Trigonal CrCu3TeSe3 from first principles

This crystal was built from CrCu3Se4 (P-43m; itself a constructed crystal) by replacing 25% of the Se by Te in an ordered pattern.

The geometry is from r2SCAN (500 eV cutoff) under symmetry constraints. Values from the hybrid HSE06 and PBEsol follow a separate relaxation.

Computing times, on virtual CPUs of a shared AMD EPYC server
Method | k-points | One run
r2SCAN | 7×7×7 | 3.4 min on 1 CPU
PBEsol | 7×7×7 | 2.1 min on 1 CPU
HSE06 | 6×6×6 | 94 s on 12 CPUs
HISS | 6×6×6 | 2.1 min on 12 CPUs
PBEsol+DMFT (w2dynamics) | 6×6×6 | not given
One run is the wall time to compute the 8-atom cell from scratch, at fixed geometry with those k-points, plus any analysis of its bands, orbitals and charges, which differs between methods. DMFT's k-points and times are for primitive cells, which can have fewer atoms, and one run covers its bands and all the iterations of its loop.

r2SCAN tends to overstate a metal's moments. HSE06 tends to make a metal's bands too wide and its moments too large, so a GGA is often nearer to measurement. The density of states is a broadened average over interpolated bands, and can be 20% or more from the value at the Fermi level itself. Bulk CrCu3TeSe3 was computed with parallel spins. At its relaxed geometry under PBEsol, the lower of two antiparallel starts ends about 35 meV per magnetic atom higher, and no other order was tried. That test may not hold for r2SCAN, which finds much larger moments.

The crystal is trigonal, R3m (No. 160, hexagonal axes), with a = 8.111 Å, c = 9.651 Å. Its sites are Cr 3a (0, 0, 0.502); Cu 9b (0.5026, 0.0052, 0.003); Te 3a (0, 0, 0.238); Se 9b (0.0195, 0.5098, 0.250).

Property | Method and value
Formation energy (eV/atom) | r2SCAN gives −0.319, HSE06 gives −0.279, PBEsol gives −0.221
Spin moment per atom (μB) | r2SCAN gives 0.13, HSE06 gives 0.13, PBEsol gives 0.12
Volume per atom (Å³) | r2SCAN gives 22.91, HSE06 gives 23.97, PBEsol gives 21.82
Bulk modulus (GPa) | PBEsol gives 38
Density of states within 0.4 eV of E_F (states/eV per atom) | r2SCAN gives 0.41, HSE06 gives 0.34, PBEsol gives 0.35
Shear modulus (GPa) | PBEsol gives 18

It has no band gap in r2SCAN, and the states at the Fermi level are mainly Se p, Cr d and Cu d. It has none in HSE06 or HISS either. Dynamical mean-field theory (PBEsol+DMFT in w2dynamics; U = 4.5 eV and J = 0.7 eV on Cr d; a static U of 3 eV on Se p and 2 eV on Te p) describes the paramagnet at 600 K. Such results depend on U and J, and some true Mott insulators stay metals. The paramagnet is a metal whose quasiparticles are damped, so its mass enhancement is rough. It has a mass enhancement of 2.4 and unscreened d moments of up to 1.5 μB.

At 0 K, r2SCAN finds no imaginary vibration at the zone centre.